Relaxed structures from a DFT study of interstitial O at the asymmetric 70° grain boundary (10 -6 -4 1)/(8 -6 -2 -9) in hcp Ru

They can include metastable forms and reference structures, such as a clean host or a free molecule. Learned potentials proposed many of the starting structures, and made any amorphous part.

The boundary with its guests taken out again (Ru236), relaxed in r2SCAN:
236
Lattice="9.7382 0 0.0047 4.1066 10.3436 0.0024 1.8729 -5.0346 32.1962" pbc="T T T"
Ru 10.279 10.178 0.027
Ru 6.545 8.134 0.322
Ru 3.91 8.487 0.29
Ru 9.913 6.444 0.541
Ru 2.799 6.115 0.569
Ru 8.797 4.07 0.798
Ru 6.177 4.415 0.778
Ru 2.448 2.377 1.019
Ru 5.062 2.043 1.079
Ru 1.318 0.011 1.343
Ru 8.415 0.346 1.312
Ru 8.786 8.667 1.613
Ru 11.403 8.318 1.674
Ru 7.657 6.282 1.924
Ru 5.03 6.625 1.887
Ru 3.935 4.25 2.137
Ru 11.056 4.585 2.091
Ru 9.94 2.193 2.388
Ru 7.307 2.55 2.404
Ru 6.166 0.195 2.702
Ru 3.552 0.506 2.662
Ru 3.913 8.855 2.924
Ru 6.504 8.492 2.984
Ru 9.933 6.801 3.242
Ru 12.533 6.493 3.277
Ru 8.821 4.406 3.434
Ru 6.181 4.758 3.484
Ru 5.057 2.386 3.74
Ru 2.45 2.701 3.715
Ru 8.393 0.7 3.944
Ru 1.335 0.347 4.005
Ru 8.846 9.001 4.229
Ru 11.421 8.708 4.412
Ru 7.619 6.651 4.538
Ru 5.021 7.044 4.638
Ru 3.937 4.627 4.747
Ru 11.019 4.89 4.751
Ru 9.965 2.523 4.975
Ru 7.294 2.911 5.072
Ru 3.576 0.812 5.367
Ru 6.172 0.504 5.489
Ru 8.769 4.873 5.96
Ru 12.258 6.795 5.998
Ru 9.736 7.275 5.99
Ru 6.959 8.704 5.991
Ru 6.143 5.237 6.225
Ru 5.003 2.847 6.252
Ru 8.634 0.202 6.425
Ru 2.347 2.887 6.489
Ru 1.369 0.338 6.591
Ru 4.393 8.421 6.68
Ru 3.671 4.981 7.168
Ru 9.494 2.486 7.341
Ru 10.787 4.955 7.439
Ru 11.33 8.773 7.373
Ru 6.97 1.917 7.662
Ru 7.723 6.89 7.797
Ru 4.754 -1.055 8.001
Ru 7.953 4.329 8.141
Ru 4.217 1.547 8.153
Ru 5.144 6.588 8.465
Ru 6.211 8.963 8.529
Ru 5.488 3.937 8.578
Ru 1.654 1.345 8.785
Ru 12.171 6.319 9.001
Ru 2.763 3.621 9.065
Ru 8.803 0.9 9.23
Ru 13.318 8.625 9.244
Ru 9.539 5.896 9.522
Ru 6.159 0.502 9.702
Ru 9.95 3.286 9.67
Ru 10.677 8.3 9.794
Ru 6.911 5.536 10.095
Ru 7.299 2.831 10.156
Ru 3.554 0.114 10.271
Ru 8.047 7.902 10.268
Ru 4.675 2.49 10.644
Ru 4.305 5.166 10.573
Ru 10.685 -0.207 10.81
Ru 5.432 7.55 10.879
Ru 11.446 4.813 11.146
Ru 11.818 2.152 11.231
Ru 8.05 -0.584 11.372
Ru 12.552 7.179 11.43
Ru 9.184 1.777 11.718
Ru 8.805 4.427 11.673
Ru 5.42 -0.947 11.903
Ru 9.923 6.803 11.956
Ru 6.545 1.407 12.235
Ru 6.18 4.043 12.207
Ru 2.82 -1.308 12.435
Ru 7.307 6.435 12.5
Ru 3.569 3.68 12.735
Ru 3.94 1.054 12.778
Ru 9.933 -1.668 12.994
Ru 4.684 6.064 13.027
Ru 11.052 0.688 13.312
Ru 10.672 3.312 13.272
Ru 7.312 -2.038 13.528
Ru 11.798 5.689 13.577
Ru 8.431 0.315 13.847
Ru 8.049 2.934 13.797
Ru 9.177 5.324 14.112
Ru 8.8 7.934 14.064
Ru 5.434 2.571 14.339
Ru 5.81 -0.049 14.379
Ru 6.554 4.953 14.645
Ru 6.175 7.569 14.6
Ru 3.188 -0.419 14.913
Ru 2.813 2.204 14.873
Ru 13.295 7.193 15.134
Ru 3.934 4.58 15.182
Ru 9.926 1.835 15.409
Ru 10.304 -0.777 15.455
Ru 11.049 4.213 15.717
Ru 10.671 6.828 15.673
Ru 7.307 1.469 15.949
Ru 7.684 -1.15 15.992
Ru 8.427 3.842 16.246
Ru 8.05 6.46 16.204
Ru 5.063 -1.518 16.523
Ru 4.685 1.097 16.479
Ru 5.429 6.087 16.74
Ru 5.807 3.475 16.786
Ru 11.799 0.73 17.013
Ru 2.438 -1.883 17.061
Ru 12.92 3.106 17.323
Ru 12.546 5.729 17.283
Ru 9.558 -2.258 17.596
Ru 9.18 0.357 17.55
Ru 9.924 5.359 17.816
Ru 10.3 2.739 17.856
Ru 6.933 -2.624 18.132
Ru 6.557 -0.013 18.084
Ru 7.302 4.996 18.349
Ru 7.684 2.377 18.399
Ru 3.935 -0.379 18.619
Ru 8.421 7.348 18.667
Ru 5.062 1.998 18.923
Ru 4.681 4.622 18.884
Ru 11.05 -0.754 19.169
Ru 5.8 6.978 19.201
Ru 11.794 4.256 19.418
Ru 12.164 1.631 19.461
Ru 8.426 -1.125 19.695
Ru 12.913 6.619 19.761
Ru 9.553 1.267 19.989
Ru 9.188 3.903 19.961
Ru 5.81 -1.492 20.239
Ru 10.313 6.257 20.292
Ru 6.928 0.883 20.522
Ru 6.549 3.534 20.477
Ru 3.181 -1.869 20.765
Ru 7.683 5.894 20.823
Ru 4.288 0.497 21.05
Ru 3.915 3.159 20.964
Ru 10.302 -2.24 21.317
Ru 5.048 5.517 21.385
Ru 11.429 0.144 21.622
Ru 11.058 2.82 21.552
Ru 7.686 -2.591 21.928
Ru 12.179 5.196 21.925
Ru 8.434 2.48 22.04
Ru 8.823 -0.226 22.101
Ru 5.056 -2.99 22.402
Ru 5.783 2.024 22.525
Ru 9.575 4.808 22.493
Ru 6.194 -0.585 22.674
Ru 2.416 -3.315 22.951
Ru 6.931 4.41 22.965
Ru 12.971 1.69 23.131
Ru 3.562 -1.009 23.195
Ru 14.079 3.965 23.41
Ru 10.245 1.374 23.617
Ru 9.522 -3.653 23.667
Ru 10.59 -1.278 23.731
Ru 11.516 3.763 24.043
Ru 7.781 0.981 24.054
Ru 10.979 6.366 24.195
Ru 8.011 -1.579 24.399
Ru 8.764 3.393 24.534
Ru 4.403 -3.462 24.822
Ru 4.946 0.355 24.757
Ru 6.239 2.825 24.854
Ru 12.062 0.329 25.028
Ru 11.34 -3.111 25.515
Ru 14.364 4.972 25.605
Ru 13.387 2.423 25.707
Ru 7.099 5.109 25.771
Ru 10.731 2.463 25.943
Ru 9.591 0.074 25.971
Ru 8.774 -3.394 26.205
Ru 5.997 -1.964 26.206
Ru 3.476 -1.484 26.197
Ru 6.964 0.438 26.236
Ru 9.562 4.806 26.707
Ru 12.157 4.499 26.828
Ru 8.439 2.399 27.123
Ru 5.768 2.788 27.221
Ru 4.715 0.42 27.444
Ru 11.797 0.684 27.448
Ru 10.712 -1.734 27.558
Ru 8.114 -1.341 27.658
Ru 4.313 -3.397 27.783
Ru 6.888 -3.69 27.967
Ru 14.398 4.964 28.191
Ru 7.34 4.611 28.252
Ru 13.283 2.609 28.481
Ru 10.676 2.925 28.456
Ru 9.552 0.552 28.712
Ru 6.912 0.905 28.761
Ru 3.2 -1.183 28.918
Ru 5.8 -1.491 28.954
Ru 9.229 -3.182 29.212
Ru 11.82 -3.545 29.272
Ru 12.181 4.805 29.533
Ru 9.567 5.116 29.494
Ru 8.426 2.761 29.792
Ru 5.793 3.118 29.807
Ru 4.678 0.725 30.105
Ru 11.799 1.061 30.059
Ru 10.703 -1.315 30.308
Ru 8.077 -0.972 30.272
Ru 4.33 -3.008 30.522
Ru 6.947 -3.357 30.583
Ru 7.318 4.964 30.883
Ru 14.415 5.3 30.852
Ru 10.672 3.268 31.116
Ru 13.285 2.934 31.177
Ru 9.557 0.896 31.417
Ru 6.936 1.24 31.398
Ru 12.935 -0.804 31.626
Ru 5.82 -1.133 31.655
Ru 11.823 -3.176 31.905
Ru 9.189 -2.823 31.874
Ru 5.454 -4.867 32.169
